Relaxed structures: amorphous C85Si10N5 at 3.136 g/cm³

A learned potential made each cell by melting and quenching, and DFT then relaxed it at 0 K.

A cell of the glass, at a fixed density (C86N6Si10), relaxed in r2SCAN+rVV10:
102
Lattice="9.0457 0 0 0 9.0457 0 0 0 9.0457" pbc="T T T"
C 5.372 0.638 0.062
N 5.5 2.971 0.212
C 5.414 8.336 0.297
Si 8.418 1.167 0.666
C 1.072 5.832 0.846
C 8.144 3.027 0.901
C 5.367 1.765 1.045
C 0.537 3.371 1.044
C 2.608 6.191 0.981
C 1.205 0.569 1.121
C 3.743 5.367 1.133
C 6.517 5.56 1.116
C 0.376 7.296 1.113
C 3.143 2.779 1.321
C 2.715 7.575 1.382
C 5.097 6.047 1.523
C 3.996 1.619 1.558
C 5.167 7.628 1.64
C 3.864 4.008 1.704
C 0.574 4.724 1.694
C 1.401 8.197 1.782
C 8.095 7.344 1.887
C 3.828 8.18 1.867
Si 1.537 2.125 1.997
C 7.366 3.781 1.984
C 7.519 0.801 2.116
C 7.437 6.05 2.21
C 7.391 8.463 2.303
C 6.23 1.599 2.361
C 3.96 0.491 2.52
C 8.365 4.868 2.508
C 4.832 3.993 2.828
C 6.281 3.156 2.856
C 5.087 5.528 2.93
C 6.041 8.224 2.874
C 5.392 0.549 3.156
C 1.443 8.12 3.311
C 6.435 5.946 3.44
N 1.494 1.693 3.625
C 4.031 6.287 3.766
Si 2.653 0.306 3.936
C 2.623 5.903 3.894
C 1.507 6.701 3.858
C 8.509 4.941 4.05
C 6.121 7.285 4.087
N 2.552 4.582 4.244
Si 0.266 0.099 4.448
C 6.638 3.392 4.372
Si 1.646 3.18 4.534
C 7.019 5.019 4.477
C 0.276 6.18 4.577
C 4.694 7.127 4.605
C 7.922 2.631 4.653
C 8.986 3.639 4.698
Si 4.07 3.811 4.732
Si 5.276 1.064 4.981
C 8.018 1.287 4.993
C 8.609 7.53 5.07
C 5.505 2.832 5.18
C 7.124 7.351 5.293
N 2.926 2.608 5.486
N 1.817 0.128 5.694
C 6.876 0.743 5.801
C 6.9 5.893 5.768
C 0.394 5.906 6.116
C 4.485 7.125 6.065
C 6.716 8.4 6.313
C 4.839 4.659 6.383
C 0.334 7.334 6.431
Si 8.487 3.691 6.525
C 5.526 5.929 6.501
Si 2.786 1.324 6.555
C 5.632 3.36 6.648
C 8.051 5.44 6.61
C 3.002 6.92 6.556
C 1.754 7.994 6.633
C 4.471 0.518 6.713
C 5.15 8.218 6.825
C 2.71 5.693 7.07
C 6.795 1.462 7.203
C 7.019 2.93 7.15
C 1.316 5.307 7.173
C 3.679 4.64 7.259
N 7.606 8.442 7.535
C 5.271 1.275 7.731
C 8.569 7.408 7.744
C 0.751 4.062 7.761
C 4.89 2.727 7.887
C 5.789 6.29 7.928
C 7.727 0.619 8.035
C 3.643 3.503 7.984
C 8.145 5.976 8.012
C 1.549 8.44 8.121
C 2.022 1.811 8.191
C 5.366 7.554 8.175
C 0.476 5.425 8.434
C 1.311 3.181 8.741
C 6.828 5.572 8.712
C 0.49 7.743 8.741
C 1.781 0.563 8.83
Si 6.962 3.716 8.81
C 2.72 2.964 8.915

A cell of the glass, at a fixed density (C83N4Si10), relaxed in r2SCAN+rVV10:
97
Lattice="8.9054 0 0 0 8.9054 0 0 0 8.9054" pbc="T T T"
Si 4.285 2.06 0.046
C 8.51 2.726 0.029
C 1.792 3.681 0.031
Si 3.779 8.082 0.022
C 7.657 5.252 0.116
Si 1.192 7.705 0.311
C 4.119 6.295 0.386
N 7.03 0.238 0.488
N 5.691 2.838 0.482
C 3.09 3.312 0.713
Si 1.982 0.855 0.774
C 5.555 6.316 0.791
N 3.688 0.645 0.922
C 1.807 5.957 0.941
C 0.58 3.176 1.067
C 3.194 5.757 1.459
C 7.626 4.88 1.568
C 3.497 4.316 1.674
C 1.271 2.126 1.935
Si 6.325 3.584 1.964
C 0.066 4.36 2.001
C 0.881 5.604 2.023
Si 8.759 7.197 1.961
C 2.618 2.893 2.132
Si 6.779 0.245 2.158
C 5.87 6.524 2.258
N 6.803 1.929 2.525
C 7.325 6.19 2.47
C 4.696 4.278 2.562
C 3.534 6.261 2.928
C 4.955 5.68 3.118
C 3.441 2.415 3.195
C 3.414 7.746 3.213
Si 5.153 8.219 3.235
C 0.788 1.698 3.36
C 1.284 5.942 3.436
C 1.023 7.449 3.438
C 4.461 3.271 3.548
C 2.171 8.272 3.476
C 7.403 2.258 3.633
C 8.814 4.084 3.554
C 7.331 3.687 3.76
C 7.723 8.762 3.823
C 2.632 5.613 3.883
C 0.857 3.07 4.043
C 7.908 6.344 3.989
C 1.855 0.698 4.07
C 8.36 1.265 4.132
C 3.082 1.466 4.113
C 8.691 7.715 4.221
C 0.168 5.39 4.26
C 5.543 5.57 4.543
C 5.289 3.125 4.656
C 6.448 8.12 4.68
C 6.301 4.185 4.78
C 6.744 6.528 4.904
C 3.065 5.287 5.136
C 3.923 1.294 5.179
C 5.179 1.944 5.287
C 1.016 2.803 5.383
C 1.218 0.397 5.529
C 0.246 1.537 5.521
C 4.42 5.545 5.561
C 0.67 5.526 5.691
C 0.181 8.121 5.662
C 6.893 4.431 6.088
C 6.494 8.734 6.055
C 2.003 4.9 6.157
C 7.155 5.902 6.299
C 0.729 6.911 6.273
C 3.544 0.909 6.424
C 5.899 1.327 6.374
C 1.678 3.473 6.407
C 7.957 8.772 6.535
C 8.316 1.359 6.723
C 2.169 0.52 6.811
C 8.634 5.885 6.784
C 4.741 5.741 6.913
C 7.026 2.069 6.998
C 7.257 3.541 6.993
C 5.816 7.858 7.044
C 1.909 6.982 7.093
C 4.705 1.039 7.343
C 6.092 6.38 7.274
C 2.365 5.618 7.49
C 2.464 8.121 7.526
C 1.828 2.925 7.655
C 5.002 8.55 7.796
C 1.64 1.501 7.909
C 3.81 5.701 7.927
C 0.151 1.503 8.05
C 8.884 5.212 8.117
C 8.062 3.959 8.15
Si 8.303 8.616 8.359
C 1.477 5.12 8.618
C 6.464 6.048 8.704
Si 6.936 1.879 8.855

A cell of the glass, at a fixed density (C86N6Si10), relaxed in r2SCAN+rVV10:
102
Lattice="9.0457 0 0 0 9.0457 0 0 0 9.0457" pbc="T T T"
C 6.745 6.478 0.013
C 7.023 3.036 0.325
C 5.251 4.669 0.355
C 0.523 2.375 0.547
C 3.907 5.268 0.607
C 8.015 6.097 0.557
C 4.66 7.618 0.605
C 5.866 3.635 0.943
N 8.126 8.955 0.926
C 5.865 7.132 1.019
C 1.971 8.691 0.999
C 1.04 4.541 1.124
C 4.383 9.004 1.065
C 8.164 2.793 1.157
C 1.68 3.241 1.154
C 1.52 7.273 1.244
Si 0.54 0.669 1.318
C 3.12 0.224 1.834
C 8.154 5.67 1.814
C 5.386 0.575 2.089
C 3.349 1.743 2.144
C 4.701 1.935 2.19
C 0.523 5.336 2.246
C 3.692 5.408 2.167
C 5.382 3.255 2.291
Si 7.13 8.894 2.288
C 2.326 2.816 2.438
C 1.063 6.733 2.382
C 8.015 2.988 2.542
C 6.342 7.152 2.477
C 7.025 5.798 2.688
C 3.004 4.186 2.966
C 4.465 4.377 2.969
C 6.676 3.281 3.147
C 0.612 0.733 3.194
C 3.692 6.865 3.217
C 3.456 8.557 3.178
C 4.927 8.976 3.423
N 8.203 0.525 3.463
C 1.227 2.247 3.471
C 6.6 4.784 3.486
C 5.251 7.41 3.486
C 0.061 3.213 3.588
C 0.656 4.641 3.554
C 1.178 7.208 3.807
C 1.295 8.698 4.026
C 2.192 4.726 4.082
C 5.305 4.713 4.22
C 2.526 6.334 4.288
C 2.644 9.017 4.382
C 6.219 2.565 4.46
C 5.397 1.022 4.615
C 9.018 5.36 4.594
C 2.905 1.348 4.795
C 0.152 6.671 4.762
C 1.793 2.301 4.9
C 5.606 7.047 4.861
N 5.315 3.528 4.987
Si 8.128 0.712 5.148
C 8.651 3.129 5.13
C 4.147 1.579 5.339
C 5.145 5.705 5.302
C 7.377 2.442 5.374
C 2.248 3.741 5.358
C 6.264 0.279 5.648
C 0.527 2.016 5.673
C 8.809 4.521 5.736
C 6.477 6.113 5.801
C 5.45 8.074 5.914
Si 3.726 8.86 5.989
C 9.03 7.233 6.058
C 0.133 8.6 6.131
Si 4.071 3.333 6.181
Si 2.495 6.033 6.288
C 1.325 4.491 6.379
C 7.643 5.264 6.483
C 4.218 5.394 6.469
C 7.074 2.287 6.79
C 6.442 1.089 6.908
C 5.967 7.073 6.914
C 0.589 1.723 7.13
C 8.344 6.467 7.209
C 0.332 0.25 7.446
N 3.295 0.302 7.527
C 6.886 4.53 7.527
C 4.929 6.15 7.59
C 1.358 4.001 7.815
C 7.148 7.294 7.803
C 7.104 3.236 7.884
N 4.043 2.736 7.962
C 2.479 6.848 8.035
C 0.725 2.638 8.11
N 6.045 0.667 8.19
Si 1.961 8.641 8.199
C 5.966 5.331 8.357
Si 7.618 8.975 8.359
Si 4.443 1.104 8.52
C 9.035 6.12 8.558
C 3.924 6.608 8.707
Si 2.97 3.746 8.809
C 0.862 4.961 8.851
C 1.394 6.524 8.985

A cell of the glass, at a fixed density (C84N4Si10), relaxed in r2SCAN+rVV10:
98
Lattice="8.9321 0 0 0 8.9321 0 0 0 8.9321" pbc="T T T"
C 7.565 2.704 0.282
C 8.596 6.893 0.29
C 0.247 2.06 0.503
C 7.331 4.251 0.52
Si 0.074 5.032 0.81
C 6.795 0.495 0.913
C 3.82 1.256 1.281
C 6.998 1.767 1.311
C 4.93 3.531 1.307
C 5.788 7.225 1.276
Si 3.902 7.571 1.331
C 8.341 7.788 1.415
C 1.657 0.205 1.503
C 6.389 4.325 1.701
C 6.89 8.186 1.731
C 4.619 2.21 1.824
N 3.067 6.167 1.815
C 1.049 1.666 1.876
C 3.155 0.178 2.065
C 5.894 5.776 2.097
Si 4.218 4.997 2.287
C 0.651 8.136 2.252
N 0.711 4.96 2.418
Si 1.535 6.487 2.604
C 6.807 2.131 2.735
C 1.966 2.701 2.652
C 6.92 3.564 2.906
C 1.659 4.032 2.921
C 5.212 2.013 3.104
Si 0.281 0.755 3.313
Si 6.489 8.615 3.394
C 3.426 0.551 3.562
C 7.515 1.172 3.691
C 4.958 0.68 3.759
C 2.963 2.093 3.81
C 3.994 4.407 4.045
Si 6.323 5.702 3.957
C 4.348 2.898 4.097
C 2.441 4.639 4.139
C 7.01 3.998 4.175
C 2.083 6.168 4.292
N 6.882 7.263 4.331
C 3.224 7.074 4.59
C 3.049 8.534 4.729
C 1.018 1.16 5.016
C 7.457 1.556 5.135
C 2.108 2.272 5.07
C 4.804 5.268 5.094
C 1.816 3.842 5.218
C 6.768 2.917 5.276
C 0.361 4.069 5.257
C 0.981 6.49 5.254
C 5.136 0.967 5.36
C 5.141 2.495 5.362
C 4.211 6.582 5.353
C 1.801 8.868 5.55
C 0.048 5.411 5.565
C 0.894 7.731 5.819
C 6.551 0.665 5.933
C 8.806 1.575 5.922
Si 6.56 7.793 5.897
C 4.053 8.917 5.889
C 2.694 1.922 6.344
C 8.867 3.108 6.332
C 4.776 7.573 6.322
C 5.29 4.628 6.397
C 7.892 5.695 6.352
C 4.781 3.181 6.603
C 2.758 0.508 6.678
C 7.39 3.33 6.658
C 2.21 4.148 6.706
C 6.897 4.724 6.893
C 3.266 3.053 7.016
C 7.765 7.016 6.981
C 0.041 7.955 7.017
C 8.58 0.605 7.254
N 1.001 3.443 7.258
C 7.057 0.9 7.391
C 2.676 5.486 7.451
C 6.949 2.411 7.793
C 4.718 7.19 7.828
C 5.439 2.58 7.908
Si 4.629 5.299 7.947
C 2.227 6.677 8.011
C 2.787 0.15 8.159
C 5.003 1.225 8.316
C 6.715 5.194 8.344
C 0.902 7.498 8.315
C 7.256 6.683 8.351
C 3.397 7.668 8.442
C 6.201 0.217 8.503
C 0.384 0.933 8.538
C 3.241 2.82 8.506
C 5.974 7.559 8.64
C 3.585 1.312 8.764
C 4.543 3.584 8.841
Si 1.427 3.373 8.883
C 1.426 8.898 8.884
